Relaxed surfaces of MoZn3N4 (Pmn21)

Miller indices refer to the conventional cell with roughly a = 6.5 Å, b = 5.7 Å, c = 5.3 Å. A slab's termination, or an adsorbate's site, needn't be the most stable one. Unless it was free, the lattice is the bulk crystal's, which may come from another functional.

A (010) slab (4 Mo, 16 N and 12 Zn atoms), relaxed in r2SCAN:
32
Lattice="5.296 0 0 0 6.4994 0 0 0 23.9393" pbc="T T F"
N 3.28 1.72 7.352
N 3.28 4.78 7.352
Zn 5.164 1.633 7.612
Zn 5.164 4.866 7.612
Zn 2.638 0 8.078
Mo 2.653 3.25 8.137
N 0.771 3.25 8.165
N 0.649 0 8.343
N 3.27 3.25 9.948
N 3.5 0 10.118
Mo 0.036 0 10.153
Zn 5.278 3.25 10.153
N 0.638 1.542 11.015
Zn 2.675 1.647 10.981
Zn 2.675 4.852 10.981
N 0.638 4.957 11.015
N 3.286 1.708 12.925
N 3.286 4.792 12.925
Zn 0.027 1.603 12.958
Zn 0.027 4.897 12.958
Zn 2.63 0 13.786
N 0.852 3.25 13.821
Mo 2.684 3.25 13.786
N 0.622 0 13.991
N 3.297 3.25 15.597
Mo 0.005 0 15.802
N 3.419 0 15.775
Zn 5.286 3.25 15.861
Zn 2.516 1.616 16.328
Zn 2.516 4.883 16.328
N 0.632 1.53 16.587
N 0.632 4.969 16.587

A (110) slab (6 Mo, 24 N and 18 Zn atoms), relaxed in r2SCAN:
48
Lattice="5.296 0 0 0 8.5938 0 0 0 26.63" pbc="T T F"
N 0.648 8.079 7.374
Zn 2.532 7.855 7.576
N 3.289 6.078 7.774
Zn 5.183 6.371 7.875
N 0.654 2.342 8.442
N 3.422 0.635 8.657
Mo 0.016 0.657 8.653
Zn 2.554 2.358 8.676
N 0.801 5.492 9.375
Mo 2.661 5.475 9.39
Zn 0.01 3.671 9.769
N 3.306 3.75 9.785
N 0.611 0.027 10.359
Zn 2.637 8.551 10.499
N 3.264 6.643 10.731
Zn 0.004 6.769 10.848
Zn 2.665 3.07 11.605
N 0.632 3.157 11.656
Zn 0.016 1.227 11.849
N 3.279 1.173 11.969
N 0.62 6.047 12.635
Zn 2.651 6.13 12.592
Mo 0.016 4.307 12.983
N 3.459 4.311 13.008
N 0.811 0.588 13.622
Mo 2.664 0.592 13.647
Zn 0.003 7.363 14.038
N 3.268 7.446 13.995
N 0.631 3.726 14.661
Zn 2.664 3.672 14.781
N 3.28 1.742 14.974
Zn 0.017 1.829 15.025
Zn 2.652 6.724 15.782
N 0.616 6.85 15.899
Zn 5.285 4.942 16.131
N 3.259 4.872 16.271
N 0.657 1.149 16.845
Zn 2.658 1.228 16.861
Mo 0.013 8.018 17.24
N 3.449 8.001 17.255
Zn 5.202 2.541 17.954
Mo 2.665 4.243 17.977
N 0.774 4.264 17.973
N 3.302 2.557 18.188
Zn 2.535 7.122 18.755
N 0.641 7.416 18.856
Zn 5.18 5.638 19.054
N 3.296 5.414 19.256

A (120) slab (8 Mo, 32 N and 24 Zn atoms), relaxed in r2SCAN:
64
Lattice="5.296 0 0 0 14.1626 0 0 0 25.7578" pbc="T T F"
N 3.313 3.625 7.359
Zn 5.195 3.897 7.541
N 0.668 5.672 7.611
Zn 2.552 5.369 7.724
N 3.293 0.823 8.608
Mo 2.669 2.536 8.7
N 0.788 2.581 8.695
Zn 5.181 0.886 8.871
Mo 0.026 6.404 9.174
N 3.431 6.384 9.164
N 0.659 8.076 9.482
Zn 2.564 8.027 9.692
N 3.269 11.875 10
Zn 2.638 13.751 9.999
Zn 5.165 12.047 10.192
N 0.644 13.836 10.205
N 3.263 3.279 10.358
Zn 5.286 3.395 10.529
N 0.617 5.29 10.62
Zn 2.644 5.16 10.692
Zn 0.005 8.939 11.147
N 3.302 9.04 11.165
N 0.791 10.798 11.345
Mo 2.656 10.811 11.342
N 3.492 0.372 11.849
Mo 0.032 0.395 11.87
N 0.628 2.155 12.027
Zn 2.673 2.235 11.966
Zn 0.035 5.987 12.404
N 3.283 5.892 12.483
Zn 2.654 7.831 12.653
N 0.627 7.887 12.781
N 3.275 11.491 12.977
Zn 0.006 11.546 13.105
N 0.635 13.485 13.275
Zn 2.683 13.39 13.354
N 3.276 3.06 13.731
Zn 0.025 2.98 13.792
N 0.844 4.843 13.908
Mo 2.68 4.82 13.888
Mo 0.008 8.566 14.415
N 3.439 8.58 14.412
N 0.654 10.337 14.593
Zn 2.653 10.438 14.611
Zn 5.292 0.055 15.066
N 3.265 14.088 15.137
Zn 2.638 1.819 15.228
N 0.615 1.935 15.399
N 3.292 5.541 15.552
Zn 2.517 7.33 15.566
Zn 5.286 5.626 15.759
N 0.621 7.502 15.757
Zn 5.212 11.35 16.066
N 3.307 11.301 16.276
N 0.783 12.993 16.594
Mo 2.674 12.973 16.584
Zn 2.533 4.328 16.886
N 3.436 2.634 17.063
Mo 0.021 2.678 17.058
N 0.645 4.392 17.15
Zn 5.2 14.008 18.034
N 3.316 13.705 18.147
Zn 2.547 1.318 18.217
N 0.665 1.59 18.399
